Relaxed crystal structures

La3AlCl3 (Pm-3m), relaxed in r2SCAN+rVV10:
{"group": "Pm-3m", "cell": {"a": 5.982}, "sites": [["La", "3c", 0, 0.5, 0.5], ["Al", "1b", 0.5, 0.5, 0.5], ["Cl", "3d", 0.5, 0, 0]]}

LaCl (R-3m), relaxed in r2SCAN+rVV10:
{"group": "R-3m", "cell": {"a": 4.045, "c": 27.968}, "sites": [["La", "6c", 0, 0, 0.1136], ["Cl", "6c", 0, 0, 0.3844]]}

LaAl (Cmcm), relaxed in r2SCAN+rVV10:
{"group": "Cmcm", "cell": {"a": 9.44, "b": 7.767, "c": 5.727}, "sites": [["La", "8g", 0.3229, 0.163, 0.25], ["Al", "4a", 0, 0, 0], ["Al", "4c", 0, 0.3019, 0.25]]}

LaCl (P63/mmc), relaxed in r2SCAN+rVV10:
{"group": "P6_3/mmc", "cell": {"a": 3.615, "c": 8.845}, "sites": [["La", "2a", 0, 0, 0], ["Cl", "2c", "1/3", "2/3", 0.25]]}

La2AlCl (R-3m), relaxed in r2SCAN+rVV10:
{"group": "R-3m", "cell": {"a": 4.28, "c": 21.87}, "sites": [["La", "6c", 0, 0, 0.247], ["Al", "3a", 0, 0, 0], ["Cl", "3b", 0, 0, 0.5]]}

La2AlCl (I41/amd), relaxed in r2SCAN+rVV10:
{"group": "I4_1/amd", "origin": 1, "cell": {"a": 6.113, "c": 12.367}, "sites": [["La", "8e", 0, 0, 0.2545], ["Al", "4a", 0, 0, 0], ["Cl", "4b", 0, 0, 0.5]]}

La2Al2Cl (R-3m), relaxed in r2SCAN+rVV10:
{"group": "R-3m", "cell": {"a": 4.344, "c": 23.712}, "sites": [["La", "6c", 0, 0, 0.0897], ["Al", "6c", 0, 0, 0.3272], ["Cl", "3b", 0, 0, 0.5]]}

LaCl2 (I4/mmm), relaxed in r2SCAN+rVV10:
{"group": "I4/mmm", "cell": {"a": 3.595, "c": 11.529}, "sites": [["La", "2a", 0, 0, 0], ["Cl", "4e", 0, 0, 0.3608]]}

LaCl2 (I4/mmm), relaxed in r2SCAN:
{"group": "I4/mmm", "cell": {"a": 3.603, "c": 12.147}, "sites": [["La", "2a", 0, 0, 0], ["Cl", "4e", 0, 0, 0.367]]}

La2Cl3 (I4/mmm), relaxed in r2SCAN+rVV10:
{"group": "I4/mmm", "cell": {"a": 3.645, "c": 18.38}, "sites": [["La", "4e", 0, 0, 0.3978], ["Cl", "2a", 0, 0, 0], ["Cl", "4e", 0, 0, 0.1828]]}

LaAl3 (P63/mmc), relaxed in r2SCAN+rVV10:
{"group": "P6_3/mmc", "cell": {"a": 6.706, "c": 4.564}, "sites": [["La", "2c", "1/3", "2/3", 0.25], ["Al", "6h", 0.8633, 0.7266, 0.25]]}

La3AlCl2 (P4/mmm), relaxed in r2SCAN+rVV10:
{"group": "P4/mmm", "cell": {"a": 5.984, "c": 5.972}, "sites": [["La", "1c", 0.5, 0.5, 0], ["La", "2e", 0, 0.5, 0.5], ["Al", "1d", 0.5, 0.5, 0.5], ["Cl", "2f", 0, 0.5, 0]]}

La3Al (P63/mmc), relaxed in r2SCAN+rVV10:
{"group": "P6_3/mmc", "cell": {"a": 7.199, "c": 5.41}, "sites": [["Al", "2c", "1/3", "2/3", 0.25], ["La", "6h", 0.8179, 0.6358, 0.25]]}

La4AlCl3 (Pm-3m), relaxed in r2SCAN+rVV10:
{"group": "Pm-3m", "cell": {"a": 5.979}, "sites": [["La", "3c", 0, 0.5, 0.5], ["La", "1a", 0, 0, 0], ["Al", "1b", 0.5, 0.5, 0.5], ["Cl", "3d", 0.5, 0, 0]]}
